Relaxed structures from a DFT study of a Si vacancy near the interface of Si4O5N2 on Si(001)

They can include metastable forms and reference structures, such as a clean host or a free molecule. Learned potentials proposed many of the starting structures, and made any amorphous part.

A periodic cell (H6N22O54Si153, charge -2), relaxed in r2SCAN:
235
Lattice="11.5491 0 0 0 11.5491 0 -0.5436 -0.5228 28.8671" pbc="T T T"
O 10.721 6.818 0.287
O 0.398 11.293 0.336
O 3.297 11.324 0.35
O 5.031 6.054 0.557
Si 10.297 11.264 0.617
Si 2.151 3.617 0.697
Si 4.487 7.571 0.659
Si 4.938 11.272 0.665
Si 5.205 3.343 0.783
O 9.206 2.95 1.038
Si 2.202 7.621 1.047
Si 9.234 6.357 1.136
Si 1.841 11.352 1.157
Si 9.537 1.619 1.942
O 5.463 8.079 1.863
Si 9.584 9.277 1.885
Si 5.467 5.298 2.001
Si 5.504 1.512 2.11
Si 1.776 5.567 2.076
Si 1.826 1.848 2.241
Si 5.555 9.671 2.308
Si 1.807 9.446 2.438
Si 7.574 5.791 3.007
Si 11.196 5.66 3.151
Si 7.572 1.694 3.316
Si 7.694 9.665 3.326
Si 11.361 1.874 3.457
Si 3.663 5.598 3.492
Si 11.289 9.468 3.502
Si 3.709 1.76 3.607
Si 3.706 9.592 3.757
Si 7.603 3.813 4.503
Si 7.536 7.613 4.588
Si 11.363 3.855 4.719
Si 11.371 7.47 4.726
Si 7.56 11.454 4.821
Si 11.37 11.45 4.786
Si 3.72 3.728 4.887
Si 3.719 7.533 4.876
Si 3.651 -0.061 5.045
Si 5.737 3.759 6.076
Si 9.434 3.76 6.066
Si 1.727 7.552 6.144
Si 5.696 7.57 6.123
Si 9.428 7.55 6.062
Si 1.674 -0.087 6.248
Si 5.66 -0.106 6.225
Si 9.473 -0.085 6.174
Si 1.724 3.744 6.153
Si 5.673 1.847 7.507
Si 9.46 1.849 7.503
Si 1.76 5.656 7.542
Si 5.678 5.654 7.501
Si 9.429 5.661 7.485
Si 1.725 9.488 7.508
Si 5.635 9.485 7.524
Si 9.456 9.486 7.468
Si 1.729 1.843 7.556
Si 3.709 1.815 8.847
Si 3.665 9.505 8.844
Si 7.556 1.802 8.898
Si 11.37 1.819 8.907
Si 3.72 5.656 8.872
Si 7.554 5.655 8.913
Si 11.362 5.657 8.884
Si 7.557 9.508 8.881
Si 11.367 9.505 8.87
Si 3.684 -0.125 10.222
Si 3.702 3.708 10.23
Si 7.536 3.711 10.25
Si -0.163 7.607 10.244
Si 3.676 7.611 10.231
Si -0.166 -0.129 10.267
Si 7.54 -0.127 10.277
Si -0.167 3.725 10.262
Si 7.545 7.603 10.256
Si 1.782 -0.14 11.639
Si 5.579 -0.133 11.626
Si 1.782 3.683 11.606
Si 5.612 3.708 11.607
Si 9.45 3.668 11.597
Si 1.758 7.577 11.632
Si 9.476 7.626 11.609
Si 5.597 7.676 11.592
Si 9.469 -0.129 11.652
Si 9.492 5.634 12.829
Si 5.551 5.713 12.837
Si 1.764 5.605 12.947
Si 1.757 1.776 13.033
Si 5.575 1.778 12.997
Si 9.453 1.781 13.037
Si 1.812 9.49 13.051
Si 5.626 9.547 13.087
Si 9.46 9.519 13.055
Si 7.529 5.787 14.037
Si -0.204 5.456 14.242
Si 3.703 5.685 14.299
Si -0.174 1.725 14.425
Si 7.491 1.738 14.372
Si 3.683 1.827 14.421
Si -0.143 9.441 14.39
Si 3.721 9.477 14.508
Si 7.567 9.638 14.503
Si 7.341 3.87 15.284
Si -0.119 7.379 15.528
Si 7.543 7.56 15.588
Si 3.619 3.818 15.744
Si -0.186 -0.214 15.813
Si 3.737 -0.087 15.808
Si -0.256 3.625 15.829
Si 3.744 7.488 15.863
Si 7.625 -0.003 16.059
Si 9.072 3.861 16.755
Si 5.632 4.455 16.797
Si 9.495 7.081 16.785
Si 5.791 6.811 16.947
Si 1.696 6.882 16.922
Si 1.75 0.185 17.026
H 1.74 1.684 17.055
Si 1.71 4.373 17.072
Si 5.578 -0.034 17.312
N 9.289 5.426 17.432
Si 9.679 -0.034 17.499
O 8.306 2.76 17.79
O 1.384 7.83 18.238
O 5.362 10.116 18.215
O 6.046 3.959 18.348
N 5.644 1.349 18.439
N 9.767 7.629 18.427
O 6.293 6.983 18.51
O 9.477 10.225 18.468
O 10.223 1.096 18.596
Si 6.9 2.601 18.614
O 1.976 3.715 18.568
Si 9.687 6.006 18.972
Si 1.838 -0.059 19.363
Si 9.384 8.931 19.433
O 11.113 5.444 19.502
N 3.555 -0.107 19.618
O 3.424 8.661 19.576
Si 4.431 9.94 19.561
Si 1.813 8.363 19.695
Si 4.531 1.321 19.804
Si 7.129 7.07 19.902
N 1.038 1.481 19.968
Si 1.909 3.038 20.048
N 7.796 8.672 20.031
N 1.186 9.978 20.046
Si 10.865 1.296 20.095
O 7.396 2.32 20.12
N 8.473 5.933 20.151
N 3.468 2.514 20.592
O 1.351 7.1 20.694
O 7.563 -0.295 20.823
O 10.376 9.004 20.767
O 5.416 9.714 20.822
Si 0.425 5.707 20.862
H 6.12 6.848 20.938
O 10.645 -0.032 20.986
O 10.142 2.467 20.96
O 1.304 4.291 20.995
Si 7.02 9.749 21.096
Si -0.078 10.146 21.207
Si 7.038 1.188 21.25
N 5.358 1.149 21.352
Si 8.994 5.666 21.771
H 2.892 0.478 22.083
Si 3.863 1.576 22.092
N 10.73 5.898 22.075
O 8.617 4.16 22.229
Si 9.235 2.673 22.319
O 7.965 1.663 22.483
O 8.065 6.722 22.575
O 7.321 9.288 22.628
O 0.601 10.21 22.682
O 5.619 7.482 23.393
Si 7.213 7.843 23.375
O 10.12 2.45 23.638
O 3.926 1.988 23.663
H 1.145 4.619 23.798
Si 10.921 6.133 23.79
Si 1.002 10.787 24.182
H 7.059 4.361 24.333
N 0.833 5.425 24.324
O 10.775 7.684 24.254
O 2.5 -0.132 24.4
O 3.204 8.109 24.381
O -0.003 0.453 24.478
O 9.575 5.494 24.458
Si 4.691 7.537 24.726
Si 3.572 0.982 24.948
Si 10.53 1.603 24.96
N 7.809 7.751 24.972
N 7.053 4.961 25.143
N 0.843 9.439 25.218
O 4.549 6.032 25.348
O 4.927 0.248 25.443
Si 8.336 6.076 25.353
Si 10.887 8.69 25.538
Si 2.176 8.465 25.607
O 9.783 9.859 25.588
O 9.279 0.882 25.693
O -0.268 2.643 25.933
N 5.371 8.624 25.871
Si 1.297 5.501 25.994
O 3.008 1.907 26.142
Si 5.673 5.133 26.142
N 7.281 10.529 26.122
O 1.774 7.03 26.244
Si 7.056 8.797 26.154
O 2.428 4.416 26.391
Si 8.909 10.995 26.373
Si 5.942 -0.064 26.708
O 2.935 9.366 26.698
N 5.066 3.657 26.761
O 10.849 7.858 26.932
Si 3.389 3.256 27.014
N -0.075 5.193 26.98
N 8.801 6.145 26.966
Si 4.439 9.128 27.212
O 6.502 1.326 27.319
Si -0.498 3.543 27.272
O 6.226 6.011 27.387
Si 10.374 6.397 27.546
O 9.508 3.41 27.676
O 7.423 8.298 27.668
Si 6.209 2.859 27.909
N 5.078 10.566 27.91
O 9.205 11.001 27.955
Si 7.559 6.683 28.069
O 4.368 7.916 28.248
O 0.45 2.917 28.417
H 1.034 7.34 28.6
N 3.138 2.974 28.711
Si 8.379 3.652 28.856

A periodic cell (H6N22O54Si153, charge +1, net moment 1 μB), relaxed in r2SCAN:
235
Lattice="11.5491 0 0 0 11.5491 0 -0.5436 -0.5228 28.8671" pbc="T T T"
O 10.585 6.789 0.337
O 0.401 11.268 0.283
O 3.305 11.321 0.319
O 5.059 6.048 0.531
Si 4.503 7.564 0.617
Si 4.949 11.265 0.611
Si 10.313 11.271 0.556
Si 5.242 3.355 0.742
Si 2.194 3.582 0.71
O 9.643 2.899 0.834
Si 2.222 7.61 1.03
Si 1.851 11.332 1.115
Si 9.137 7.142 1.198
O 5.505 8.084 1.797
Si 5.55 1.514 2.046
Si 9.665 1.61 1.959
Si 5.582 5.317 1.95
Si 9.543 9.398 1.963
Si 1.901 5.549 2.065
Si 1.881 1.812 2.23
Si 5.543 9.672 2.265
Si 1.836 9.435 2.411
Si 7.704 5.856 3.006
Si 7.629 1.771 3.237
Si 7.631 9.7 3.366
Si 11.452 1.846 3.481
Si 0 5.606 3.453
Si 3.793 5.592 3.502
Si 11.35 9.436 3.519
Si 3.777 1.75 3.582
Si 3.728 9.584 3.742
Si 7.699 3.839 4.501
Si 7.582 7.645 4.619
Si 7.623 -0.014 4.793
Si 11.454 3.744 4.849
Si 11.424 7.51 4.832
Si 11.405 11.426 4.803
Si 3.794 3.711 4.877
Si 3.772 7.534 4.872
Si 3.707 -0.065 5.025
Si 5.804 3.773 6.072
Si 9.481 3.754 6.113
Si 5.733 7.574 6.139
Si 9.455 7.561 6.112
Si 1.736 -0.1 6.239
Si 5.717 -0.086 6.202
Si 9.51 -0.078 6.182
Si 1.84 3.718 6.214
Si 1.814 7.553 6.191
Si 9.499 1.84 7.532
Si 5.73 1.853 7.503
Si 5.721 5.656 7.51
Si 9.468 5.663 7.518
Si 1.781 9.498 7.53
Si 5.694 9.505 7.516
Si 9.49 9.503 7.494
Si 1.785 1.81 7.583
Si 1.809 5.648 7.571
Si 3.727 9.515 8.849
Si -0.133 1.817 8.922
Si 3.768 1.807 8.856
Si 7.592 1.797 8.916
Si -0.144 5.657 8.905
Si 3.769 5.655 8.891
Si 7.587 5.655 8.932
Si -0.137 9.512 8.88
Si 7.592 9.514 8.9
Si 3.732 -0.126 10.236
Si 3.737 3.702 10.237
Si 3.719 7.618 10.236
Si -0.129 -0.127 10.281
Si 7.571 -0.127 10.297
Si -0.133 3.722 10.274
Si 7.566 3.709 10.263
Si -0.128 7.613 10.253
Si 7.576 7.605 10.269
Si 1.82 -0.138 11.644
Si 5.613 -0.134 11.645
Si 1.816 3.681 11.612
Si 5.64 3.705 11.619
Si 9.48 3.667 11.604
Si 1.795 7.582 11.633
Si 9.508 7.629 11.615
Si 5.629 7.678 11.604
Si 9.502 -0.128 11.662
Si 9.518 5.636 12.831
Si 5.57 5.711 12.844
Si 1.79 5.608 12.946
Si 1.783 1.776 13.038
Si 5.597 1.778 13.01
Si 9.477 1.782 13.044
Si 1.841 9.492 13.053
Si 5.651 9.547 13.099
Si 9.485 9.52 13.06
Si 7.551 5.786 14.035
Si -0.18 5.457 14.241
Si 3.719 5.687 14.303
Si -0.151 1.726 14.427
Si 7.512 1.738 14.375
Si 3.701 1.829 14.43
Si -0.118 9.444 14.388
Si 3.74 9.48 14.513
Si 7.59 9.641 14.507
Si 7.352 3.87 15.282
Si -0.103 7.382 15.524
Si 7.553 7.56 15.581
Si 3.628 3.821 15.748
Si -0.172 -0.213 15.809
Si 3.746 -0.086 15.815
Si -0.243 3.626 15.828
Si 3.747 7.491 15.864
Si 7.633 -0.001 16.059
Si 9.081 3.858 16.754
Si 5.642 4.457 16.794
Si 9.503 7.083 16.771
Si 5.792 6.812 16.931
Si 1.7 6.887 16.931
Si 1.756 0.185 17.03
H 1.752 1.684 17.061
Si 1.715 4.38 17.073
Si 5.584 -0.033 17.317
N 9.302 5.428 17.417
Si 9.682 -0.03 17.486
O 8.313 2.765 17.793
O 1.375 7.825 18.249
O 5.361 10.119 18.219
O 6.053 3.964 18.344
N 5.649 1.352 18.442
N 9.763 7.634 18.414
O 6.277 6.989 18.495
O 9.471 10.233 18.459
O 10.226 1.106 18.576
Si 6.905 2.607 18.616
O 1.965 3.727 18.571
Si 9.685 6.012 18.956
Si 1.833 -0.055 19.368
Si 9.371 8.935 19.415
O 11.101 5.448 19.506
N 3.55 -0.101 19.618
O 3.412 8.666 19.58
Si 4.421 9.943 19.558
Si 1.804 8.367 19.703
Si 4.526 1.326 19.796
Si 7.115 7.075 19.88
N 1.03 1.486 19.969
Si 1.897 3.044 20.045
N 7.784 8.673 20.016
Si 10.858 1.304 20.076
O 7.395 2.322 20.127
N 8.461 5.936 20.13
N 1.177 9.984 20.066
N 3.457 2.518 20.586
O 1.335 7.107 20.711
O 7.552 -0.297 20.828
O 10.351 9.004 20.758
O 5.401 9.713 20.826
O 10.137 2.475 20.95
Si 0.419 5.711 20.857
H 6.118 6.85 20.928
O 10.62 -0.021 20.97
O 1.293 4.295 21.004
Si 7.005 9.748 21.077
Si 7.024 1.186 21.246
Si -0.115 10.153 21.189
N 5.345 1.158 21.357
Si 8.976 5.652 21.735
H 2.883 0.469 22.077
Si 3.84 1.581 22.071
N 10.708 5.894 22.077
O 8.6 4.156 22.224
Si 9.213 2.668 22.288
O 7.955 1.654 22.485
O 8.05 6.678 22.586
O 7.302 9.267 22.616
O 0.503 10.22 22.702
Si 7.181 7.816 23.323
O 5.581 7.458 23.358
O 10.093 2.455 23.63
O 3.856 2.003 23.652
H 1.181 4.685 23.788
Si 10.873 6.119 23.779
H 6.983 4.411 24.246
Si 0.918 10.787 24.18
O 10.71 7.656 24.302
O 2.414 -0.135 24.383
N 0.772 5.415 24.355
O 3.127 8.097 24.355
O 9.556 5.456 24.492
O -0.068 0.452 24.567
Si 4.626 7.538 24.659
Si 3.485 0.981 24.899
Si 10.45 1.61 24.946
N 7.773 7.725 24.941
N 6.997 4.954 25.098
N 0.774 9.437 25.231
O 4.473 6.037 25.309
Si 8.291 6.055 25.315
O 4.831 0.218 25.39
Si 2.116 8.472 25.587
Si 10.828 8.685 25.552
O 9.733 9.867 25.608
O 9.193 0.925 25.727
N 5.317 8.624 25.805
O -0.434 2.677 25.982
Si 1.239 5.531 25.998
O 2.926 1.893 26.124
Si 5.606 5.14 26.065
Si 7.002 8.798 26.059
N 7.231 10.524 26.056
O 1.704 7.052 26.27
Si 8.842 11.003 26.344
O 2.328 4.417 26.428
Si 5.86 -0.117 26.613
N 4.978 3.644 26.648
O 2.89 9.362 26.677
Si 3.309 3.245 26.968
N -0.13 5.226 27.042
N 8.732 6.072 26.975
O 10.739 7.875 26.981
O 6.414 1.281 27.219
Si 4.396 9.108 27.158
Si -0.465 3.576 27.311
O 6.151 5.986 27.352
Si 10.287 6.412 27.568
O 7.366 8.311 27.585
Si 6.023 2.773 27.728
O 7.527 3.47 27.848
O 9.134 -0.492 27.948
N 5.055 10.534 27.859
Si 7.462 6.715 27.969
O 4.347 7.89 28.19
O 0.471 2.905 28.428
Si 8.996 3.182 28.355
H 0.99 7.285 28.607
N 3.157 2.975 28.69

A periodic cell (H6N22O54Si153), relaxed in r2SCAN:
235
Lattice="11.5491 0 0 0 11.5491 0 -0.5436 -0.5228 28.8671" pbc="T T T"
O 10.739 7.123 0.262
O 0.402 11.257 0.298
O 3.303 11.305 0.331
O 5.067 6.049 0.54
Si 10.3 11.252 0.518
Si 4.515 7.566 0.632
Si 4.949 11.259 0.619
Si 5.232 3.336 0.734
Si 2.171 3.565 0.655
O 9.639 3.072 1.018
Si 2.232 7.647 1.004
Si 9.256 6.628 1.055
Si 1.844 11.328 1.117
O 5.492 8.073 1.833
Si 9.639 1.676 1.891
Si 9.541 9.257 1.885
Si 5.535 5.287 1.958
Si 1.888 5.563 1.985
Si 5.534 1.508 2.059
Si 1.862 1.819 2.216
Si 5.556 9.667 2.275
Si 1.825 9.437 2.421
Si 7.623 5.797 3.065
Si 7.622 1.74 3.232
Si 7.666 9.654 3.335
Si 11.42 1.801 3.449
Si 0.152 5.616 3.528
Si 3.744 5.603 3.512
Si 11.307 9.435 3.47
Si 3.751 1.744 3.573
Si 3.722 9.593 3.738
Si 7.627 3.808 4.508
Si 7.537 7.62 4.619
Si 7.609 -0.055 4.768
Si 11.41 3.707 4.82
Si 11.388 7.544 4.829
Si 11.39 11.405 4.792
Si 3.758 3.704 4.867
Si 3.744 7.547 4.874
Si 3.685 -0.063 5.029
Si 5.765 3.749 6.083
Si 9.436 3.751 6.098
Si 9.414 7.548 6.109
Si 5.706 7.573 6.148
Si 1.711 -0.111 6.237
Si 5.704 -0.1 6.19
Si 9.488 -0.089 6.167
Si 1.812 3.712 6.207
Si 1.794 7.549 6.197
Si 5.695 1.835 7.504
Si 9.475 1.832 7.517
Si 5.688 5.646 7.506
Si 9.445 5.653 7.513
Si 1.752 9.498 7.537
Si 5.66 9.503 7.519
Si 9.466 9.498 7.487
Si 1.749 1.801 7.579
Si 1.777 5.641 7.568
Si -0.165 1.814 8.92
Si 3.738 1.799 8.855
Si 7.568 1.796 8.907
Si 3.743 5.65 8.891
Si 7.56 5.651 8.925
Si 11.377 5.654 8.905
Si -0.168 9.51 8.882
Si 3.7 9.513 8.855
Si 7.566 9.512 8.894
Si 3.699 -0.126 10.24
Si 3.712 3.698 10.235
Si 3.693 7.615 10.236
Si -0.154 -0.128 10.282
Si 7.55 -0.126 10.291
Si -0.155 3.719 10.274
Si 7.545 3.707 10.258
Si -0.15 7.612 10.253
Si 7.554 7.604 10.263
Si 5.592 -0.129 11.641
Si 1.794 3.683 11.614
Si 5.62 3.707 11.615
Si 9.459 3.67 11.604
Si 1.772 7.584 11.635
Si 9.486 7.63 11.613
Si 5.609 7.679 11.6
Si 1.793 -0.135 11.65
Si 9.479 -0.124 11.662
Si 9.5 5.64 12.832
Si 5.553 5.716 12.841
Si 1.773 5.612 12.947
Si 1.764 1.781 13.042
Si 5.579 1.782 13.009
Si 9.46 1.786 13.045
Si 1.822 9.495 13.055
Si 9.467 9.523 13.059
Si 5.633 9.551 13.095
Si 7.534 5.796 14.034
Si -0.196 5.467 14.243
Si 3.705 5.696 14.303
Si -0.167 1.735 14.431
Si 7.496 1.748 14.376
Si 3.686 1.835 14.432
Si -0.135 9.451 14.389
Si 3.726 9.487 14.514
Si 7.573 9.649 14.504
Si 7.341 3.882 15.282
Si -0.115 7.393 15.527
Si 7.542 7.571 15.582
Si 3.618 3.832 15.747
Si -0.18 -0.207 15.81
Si 3.736 -0.079 15.816
Si -0.253 3.639 15.83
Si 3.739 7.5 15.867
Si 7.625 0.008 16.058
Si 9.074 3.88 16.751
Si 5.632 4.469 16.796
Si 9.494 7.104 16.778
Si 5.788 6.824 16.94
Si 1.69 6.908 16.938
Si 1.749 0.188 17.037
H 1.74 1.687 17.057
Si 1.708 4.395 17.073
Si 5.579 -0.023 17.317
N 9.293 5.448 17.418
Si 9.681 -0.013 17.487
O 8.305 2.78 17.78
O 1.37 7.863 18.245
O 5.357 10.131 18.218
O 6.047 3.975 18.344
N 5.646 1.366 18.433
N 9.763 7.654 18.419
O 6.286 7 18.499
O 9.473 10.254 18.464
O 10.232 1.142 18.552
Si 6.903 2.618 18.61
O 1.972 3.73 18.56
Si 9.689 6.028 18.959
Si 1.834 -0.04 19.38
Si 9.375 8.956 19.427
O 11.116 5.465 19.483
N 3.553 -0.085 19.618
O 3.408 8.686 19.579
Si 4.422 9.958 19.563
Si 1.799 8.39 19.709
Si 4.532 1.341 19.796
Si 7.123 7.085 19.889
N 1.033 1.503 19.966
Si 1.908 3.057 20.042
N 7.787 8.687 20.02
Si 10.856 1.339 20.06
O 7.405 2.332 20.113
N 8.469 5.946 20.132
N 1.178 10.006 20.086
N 3.47 2.537 20.58
O 1.341 7.119 20.699
O 7.555 -0.284 20.819
Si 0.424 5.72 20.845
O 10.357 9.035 20.769
O 5.406 9.727 20.825
O 10.588 0.003 20.919
O 10.147 2.509 20.941
H 6.119 6.858 20.928
O 1.305 4.31 20.987
Si 7.011 9.763 21.086
Si 7.041 1.202 21.244
Si -0.124 10.203 21.203
N 5.361 1.178 21.347
Si 8.986 5.669 21.746
H 2.898 0.508 22.08
Si 3.864 1.61 22.076
N 10.722 5.893 22.055
O 8.603 4.172 22.226
Si 9.238 2.691 22.3
O 7.979 1.67 22.473
O 8.066 6.721 22.568
O 7.315 9.293 22.621
O 0.475 10.371 22.709
Si 7.201 7.842 23.342
O 5.605 7.482 23.36
O 3.914 2.035 23.649
O 10.129 2.473 23.626
H 1.158 4.64 23.799
Si 10.91 6.135 23.759
O 10.769 7.698 24.194
Si 0.934 10.894 24.203
H 7.057 4.375 24.28
N 0.797 5.415 24.338
O 3.168 8.12 24.337
O 2.453 -0.078 24.363
O 9.577 5.504 24.457
O -0.001 0.572 24.68
Si 4.652 7.536 24.668
Si 3.531 1.018 24.905
Si 10.42 1.68 25.008
N 7.791 7.743 24.952
N 7.04 4.965 25.1
N 0.813 9.49 25.174
O 4.512 6.027 25.291
Si 8.325 6.074 25.319
O 4.865 0.242 25.406
Si 10.855 8.743 25.438
O 9.74 9.905 25.458
O 9.137 0.904 25.628
Si 2.136 8.499 25.552
N 5.332 8.608 25.831
Si 1.255 5.534 25.997
O 2.956 1.931 26.112
O 10.895 2.775 26.09
Si 5.646 5.138 26.069
Si 7.014 8.786 26.105
N 7.234 10.51 26.075
O 1.724 7.073 26.211
Si 8.855 10.996 26.28
O 2.391 4.46 26.416
Si 5.889 -0.095 26.641
N 5.027 3.654 26.681
O 2.902 9.375 26.663
O 10.788 7.962 26.86
Si 3.349 3.275 26.966
N -0.095 5.283 27.038
N 8.796 6.13 26.954
Si 4.402 9.115 27.164
O 6.44 1.295 27.255
O 6.182 6.02 27.328
Si 10.892 3.686 27.448
Si 10.364 6.525 27.508
O 7.389 8.3 27.63
Si 6.113 2.807 27.779
N 5.057 10.544 27.869
O 9.211 10.985 27.868
O 7.542 3.528 27.997
Si 7.51 6.688 27.982
O 4.346 7.914 28.218
O 0.46 2.95 28.395
H 1.083 7.342 28.548
N 3.154 2.972 28.682
Si 8.924 3.824 28.857

A periodic cell (H6N22O54Si153), relaxed in r2SCAN:
235
Lattice="11.5491 0 0 0 11.5491 0 -0.5436 -0.5228 28.8671" pbc="T T T"
O 10.763 6.852 0.292
O 0.411 11.279 0.315
O 3.312 11.333 0.326
O 5.137 6.057 0.584
O 8.265 6.725 0.58
Si 10.322 11.223 0.578
Si 4.953 11.258 0.634
O 9.424 2.861 0.658
Si 2.179 3.635 0.697
Si 4.545 7.556 0.671
Si 5.264 3.401 0.767
Si 2.259 7.652 1.016
Si 1.863 11.361 1.14
Si 9.635 6.9 1.606
Si 9.579 1.65 1.864
O 5.474 8.087 1.895
Si 5.534 1.531 2.047
Si 5.596 5.33 2.041
Si 1.869 5.609 2.058
Si 9.633 9.327 2.052
Si 1.865 1.865 2.218
Si 5.566 9.683 2.308
Si 1.861 9.465 2.431
Si 7.671 5.778 3.182
Si 11.339 5.845 3.197
Si 7.597 1.786 3.256
Si 11.384 1.963 3.396
Si 7.664 9.656 3.394
Si 3.745 5.629 3.495
Si 3.751 1.799 3.58
Si 11.396 9.546 3.587
Si 3.739 9.628 3.773
Si 7.587 3.828 4.596
Si 11.32 3.93 4.686
Si 7.528 7.624 4.688
Si 7.608 -0.022 4.785
Si 11.389 0.014 4.791
Si 11.418 7.578 4.837
Si 3.733 3.757 4.882
Si 3.753 7.566 4.888
Si 3.687 -0.011 5.033
Si 1.716 3.809 6.119
Si 5.718 3.77 6.124
Si 9.438 3.793 6.101
Si 9.439 7.6 6.119
Si 5.698 -0.056 6.208
Si 1.707 -0.016 6.237
Si 9.492 -0.032 6.179
Si 1.789 7.603 6.197
Si 5.692 7.614 6.189
Si 1.726 1.908 7.546
Si 5.676 1.867 7.534
Si 9.479 1.884 7.528
Si 5.68 5.679 7.533
Si 9.445 5.695 7.517
Si 5.648 9.547 7.541
Si 9.471 9.544 7.492
Si 1.747 9.56 7.518
Si 1.774 5.688 7.558
Si 7.565 1.835 8.914
Si -0.163 1.851 8.924
Si 3.704 1.852 8.853
Si 3.727 5.681 8.896
Si 7.562 5.684 8.934
Si 11.379 5.687 8.905
Si -0.162 9.551 8.882
Si 3.679 9.566 8.859
Si 7.567 9.554 8.898
Si 3.68 -0.079 10.241
Si 3.711 3.734 10.248
Si 3.682 7.652 10.232
Si -0.151 -0.093 10.285
Si 7.549 -0.09 10.297
Si 7.546 3.741 10.268
Si -0.154 3.753 10.28
Si -0.15 7.644 10.251
Si 7.554 7.639 10.264
Si 5.582 -0.098 11.635
Si 1.792 3.704 11.623
Si 5.62 3.732 11.622
Si 9.46 3.692 11.611
Si 1.768 7.607 11.639
Si 5.603 7.705 11.595
Si 9.486 7.655 11.613
Si 1.788 -0.112 11.662
Si 9.479 -0.1 11.665
Si 5.554 5.741 12.842
Si 9.5 5.662 12.835
Si 5.58 1.802 13.011
Si 1.772 5.632 12.952
Si 1.764 1.799 13.052
Si 9.461 1.805 13.051
Si 1.819 9.513 13.061
Si 9.468 9.543 13.06
Si 5.628 9.575 13.089
Si 7.534 5.807 14.04
Si -0.197 5.475 14.245
Si 3.708 5.705 14.305
Si -0.168 1.742 14.438
Si 3.69 1.844 14.436
Si 7.496 1.754 14.379
Si -0.137 9.46 14.394
Si 3.727 9.495 14.514
Si 7.57 9.658 14.502
Si 7.34 3.887 15.285
Si -0.113 7.398 15.529
Si 7.541 7.58 15.588
Si 3.623 3.837 15.749
Si -0.183 -0.202 15.819
Si 3.742 -0.075 15.818
Si -0.252 3.642 15.833
Si 3.744 7.505 15.868
Si 7.627 0.009 16.061
Si 9.074 3.87 16.751
Si 5.636 4.467 16.804
Si 9.495 7.098 16.775
Si 5.788 6.823 16.943
Si 1.697 6.896 16.927
Si 1.753 0.19 17.033
H 1.742 1.688 17.075
Si 1.713 4.386 17.074
Si 5.583 -0.031 17.319
N 9.291 5.441 17.414
Si 9.677 -0.028 17.498
O 8.312 2.775 17.795
O 1.379 7.837 18.246
O 5.373 10.12 18.227
N 5.65 1.353 18.445
O 6.05 3.965 18.354
N 9.769 7.636 18.423
O 6.283 6.992 18.509
O 9.467 10.233 18.472
O 10.222 1.102 18.595
Si 6.906 2.608 18.619
O 1.979 3.719 18.567
Si 9.694 6.01 18.951
Si 1.843 -0.062 19.368
Si 9.38 8.933 19.428
O 11.118 5.441 19.482
N 3.56 -0.109 19.624
O 3.426 8.659 19.583
Si 4.435 9.937 19.567
Si 1.816 8.364 19.701
Si 4.534 1.32 19.802
Si 7.128 7.062 19.889
N 1.041 1.479 19.971
Si 1.911 3.034 20.041
N 7.797 8.66 20.035
Si 10.87 1.295 20.088
O 7.402 2.31 20.127
N 8.474 5.919 20.13
N 1.191 9.978 20.068
N 3.467 2.509 20.595
O 1.351 7.095 20.699
O 7.563 -0.311 20.843
Si 0.433 5.699 20.837
O 10.367 9.002 20.767
O 5.415 9.701 20.836
H 6.135 6.829 20.939
O 10.642 -0.029 20.987
O 10.15 2.463 20.965
O 1.308 4.287 20.994
Si 7.019 9.733 21.098
Si -0.092 10.144 21.202
Si 7.032 1.176 21.25
N 5.354 1.144 21.36
Si 8.996 5.631 21.733
H 2.882 0.464 22.083
Si 3.851 1.565 22.082
N 10.728 5.866 22.052
O 8.619 4.138 22.237
Si 9.23 2.648 22.307
O 7.959 1.646 22.49
O 8.078 6.666 22.584
O 7.329 9.251 22.635
O 0.543 10.202 22.705
Si 7.215 7.795 23.342
O 5.616 7.446 23.365
O 10.105 2.407 23.645
O 3.891 1.968 23.666
H 1.224 4.653 23.74
Si 10.917 6.088 23.752
H 7.068 4.332 24.208
O 10.753 7.639 24.222
Si 0.966 10.753 24.193
N 0.806 5.366 24.323
O 2.466 -0.175 24.399
O 3.166 8.054 24.374
O 9.603 5.431 24.472
O -0.028 0.416 24.572
Si 4.662 7.489 24.672
Si 3.537 0.943 24.921
Si 10.471 1.557 24.963
N 7.803 7.666 24.96
N 7.058 4.864 25.068
O 4.521 5.957 25.245
N 0.818 9.392 25.226
Si 8.334 5.992 25.304
O 4.895 0.193 25.404
Si 10.856 8.646 25.494
O 9.76 9.827 25.541
Si 2.143 8.406 25.605
O 9.203 0.856 25.716
N 5.349 8.553 25.841
O -0.429 2.608 26.009
Si 5.64 5.048 26.005
Si 1.255 5.447 25.981
O 2.974 1.842 26.148
Si 7.033 8.724 26.106
N 7.258 10.45 26.095
O 1.716 6.977 26.249
Si 8.877 10.93 26.342
O 2.388 4.366 26.382
Si 5.903 -0.154 26.648
N 5.047 3.568 26.637
O 2.914 9.269 26.719
O 10.738 7.818 26.895
Si 3.36 3.207 26.975
N -0.127 5.155 26.993
N 8.768 5.962 26.97
Si 4.431 9.059 27.195
O 6.478 1.239 27.264
Si 10.975 3.527 27.333
O 6.17 5.903 27.281
Si 10.338 6.369 27.546
O 7.42 8.192 27.616
Si 6.163 2.776 27.76
Si 7.478 6.585 27.916
N 5.068 10.507 27.875
O 9.187 10.938 27.934
Si 8.647 3.161 28.164
O 4.452 7.863 28.245
O 0.405 2.92 28.465
H 1.075 7.368 28.575
N 3.177 3.006 28.691
